Relaxed structures: P63/mmc Mg(10-11) on P3121 Te(10-10)

6 cells of Mg(10-11) on 4 of Te(10-10), with [1-10-1] along [1-21-3]; the film is strained by −1.5% and −3.0% in the plane and +1.6% along its normal. The learned potential PET-MAD placed the film on the substrate, for up to three pairs of terminations. DFT then relaxed up to 6 Å on each side of the interface, with the rest of the substrate held and the rest of the film rigid, and the same atoms of each slab alone.

The interface (Mg60Te72), relaxed in r2SCAN+rVV10:
132
Lattice="4.4666 5.9503 0 -13.3997 5.9503 0 0 0 48" pbc="T T F"
Te -10.651 5.838 7.153
Te -6.185 5.838 7.153
Te -1.718 5.838 7.153
Te 2.749 5.838 7.153
Te -3.398 1.902 8.065
Te 1.069 1.902 8.065
Te -7.864 7.852 8.065
Te -3.398 7.852 8.065
Te -6.116 3.876 9.177
Te -1.65 3.876 9.177
Te 2.817 3.876 9.177
Te -6.116 9.826 9.177
Te -12.827 5.936 11.073
Te -8.361 5.936 11.073
Te -3.894 5.936 11.073
Te 0.573 5.936 11.073
Te -1.185 1.983 12.086
Te -10.118 7.934 12.086
Te -5.651 7.934 12.086
Te -1.185 7.934 12.086
Te -8.341 3.967 13.113
Te -3.874 3.967 13.113
Te 0.592 3.967 13.113
Te -8.341 9.917 13.113
Te -10.574 5.95 14.928
Te -6.107 5.95 14.928
Te -1.641 5.95 14.928
Te 2.826 5.95 14.928
Te -3.418 1.983 15.955
Te 1.048 1.983 15.955
Te -7.885 7.934 15.955
Te -3.418 7.934 15.955
Te -6.107 3.967 16.981
Te -1.641 3.967 16.981
Te 2.826 3.967 16.981
Te -6.107 9.917 16.981
Te -12.807 5.95 18.797
Te -8.341 5.95 18.797
Te -3.874 5.95 18.797
Te 0.592 5.95 18.797
Te -1.185 1.983 19.823
Te -10.118 7.934 19.823
Te -5.651 7.934 19.823
Te -1.185 7.934 19.823
Te -8.341 3.967 20.849
Te -3.874 3.967 20.849
Te 0.592 3.967 20.849
Te -8.341 9.917 20.849
Te -10.574 5.95 22.665
Te -6.107 5.95 22.665
Te -1.641 5.95 22.665
Te 2.826 5.95 22.665
Te -3.418 1.983 23.691
Te 1.048 1.983 23.691
Te -7.885 7.934 23.691
Te -3.418 7.934 23.691
Te -1.55 4.048 24.745
Te -5.921 4.092 24.75
Te -5.835 10.255 24.834
Te 3.126 4.455 24.954
Te 0.322 0.754 25.992
Te -8.208 6.414 25.985
Te -3.729 6.197 26.171
Te 0.487 6.179 26.511
Te -9.908 8.16 27.366
Te -5.333 8.09 27.49
Te -1.068 7.863 28.065
Te 0.977 3.818 28.655
Te -2.918 4.655 28.911
Te -7.419 4.865 28.975
Te -7.246 10.546 29.092
Te -1.547 1.117 29.179
Mg -9.706 6.441 29.529
Mg -4.963 6.247 29.616
Mg -3.811 2.442 30.302
Mg -5.184 9.135 30.443
Mg -1.653 6.379 30.67
Mg -0.851 3.303 30.772
Mg 1.478 5.471 30.812
Mg -11.225 8.574 30.899
Mg -13.155 6.167 31.042
Mg -6.695 3.347 31.235
Mg -8.3 9.095 31.198
Mg -7.328 6.301 31.439
Mg -3.823 7.235 32.796
Mg -2.953 4.301 32.941
Mg -2.178 1.374 33.146
Mg -9.662 7.235 33.136
Mg 3.092 4.348 33.217
Mg -8.835 4.292 33.252
Mg 0.011 5.05 33.396
Mg -0.692 7.974 33.387
Mg 0.778 2.1 33.503
Mg -5.833 5.046 33.629
Mg -6.616 8.116 33.596
Mg -7.349 11.036 33.559
Mg -1.296 3.126 35.629
Mg -7.996 6.101 35.629
Mg -2.04 6.101 35.629
Mg 3.915 6.101 35.629
Mg -8.74 9.076 35.629
Mg -2.785 9.076 35.629
Mg -4.276 3.927 36.016
Mg 1.679 3.927 36.016
Mg -10.976 6.902 36.016
Mg -5.021 6.902 36.016
Mg 0.935 6.902 36.016
Mg -5.765 9.877 36.016
Mg 0.308 1.959 38.087
Mg -6.392 4.934 38.087
Mg -0.436 4.934 38.087
Mg -7.136 7.91 38.087
Mg -1.181 7.91 38.087
Mg -7.881 10.885 38.087
Mg -2.678 2.772 38.478
Mg -9.377 5.747 38.478
Mg -3.422 5.747 38.478
Mg 2.533 5.747 38.478
Mg -10.122 8.722 38.478
Mg -4.166 8.722 38.478
Mg -4.78 3.766 40.586
Mg 1.176 3.766 40.586
Mg -11.479 6.741 40.586
Mg -5.524 6.741 40.586
Mg 0.431 6.741 40.586
Mg -6.268 9.716 40.586
Mg -1.055 1.635 40.912
Mg -7.755 4.61 40.912
Mg -1.8 4.61 40.912
Mg -8.5 7.586 40.912
Mg -2.544 7.586 40.912
Mg -9.244 10.561 40.912

The strained slab of P63/mmc Mg(10-11) alone (Mg60), relaxed in r2SCAN+rVV10:
60
Lattice="4.4666 5.9503 0 -13.3997 5.9503 0 0 0 24" pbc="T T F"
Mg -3.806 2.371 6.886
Mg -10.507 5.345 6.887
Mg -4.551 5.346 6.886
Mg 1.405 5.346 6.887
Mg -11.25 8.32 6.886
Mg -5.295 8.321 6.887
Mg -0.077 0.235 7.203
Mg -6.776 3.21 7.202
Mg -0.82 3.211 7.204
Mg -7.522 6.186 7.201
Mg -1.566 6.186 7.202
Mg -8.266 9.161 7.204
Mg -2.176 1.237 9.302
Mg -8.876 4.212 9.301
Mg -2.921 4.212 9.301
Mg 3.034 4.212 9.302
Mg -9.62 7.187 9.302
Mg -3.665 7.187 9.301
Mg 0.79 2.047 9.691
Mg -5.911 5.023 9.691
Mg 0.045 5.023 9.692
Mg -6.655 7.998 9.691
Mg -0.699 7.998 9.691
Mg -7.399 10.973 9.692
Mg -1.331 3.059 11.807
Mg -8.03 6.034 11.807
Mg -2.075 6.034 11.807
Mg 3.881 6.034 11.807
Mg -8.775 9.009 11.807
Mg -2.819 9.009 11.807
Mg -4.311 3.86 12.195
Mg 1.645 3.86 12.195
Mg -11.011 6.835 12.195
Mg -5.055 6.835 12.195
Mg 0.9 6.835 12.195
Mg -5.8 9.811 12.195
Mg 0.273 1.892 14.266
Mg -6.426 4.868 14.266
Mg -0.471 4.868 14.266
Mg -7.171 7.843 14.266
Mg -1.215 7.843 14.266
Mg -7.915 10.818 14.266
Mg -2.712 2.705 14.656
Mg -9.412 5.68 14.656
Mg -3.457 5.68 14.656
Mg 2.499 5.68 14.656
Mg -10.157 8.656 14.656
Mg -4.201 8.656 14.656
Mg -4.814 3.699 16.764
Mg 1.141 3.699 16.764
Mg -11.514 6.674 16.764
Mg -5.559 6.674 16.764
Mg 0.397 6.674 16.764
Mg -6.303 9.649 16.764
Mg -1.09 1.569 17.091
Mg -7.79 4.544 17.091
Mg -1.835 4.544 17.091
Mg -8.534 7.519 17.091
Mg -2.579 7.519 17.091
Mg -9.279 10.494 17.091
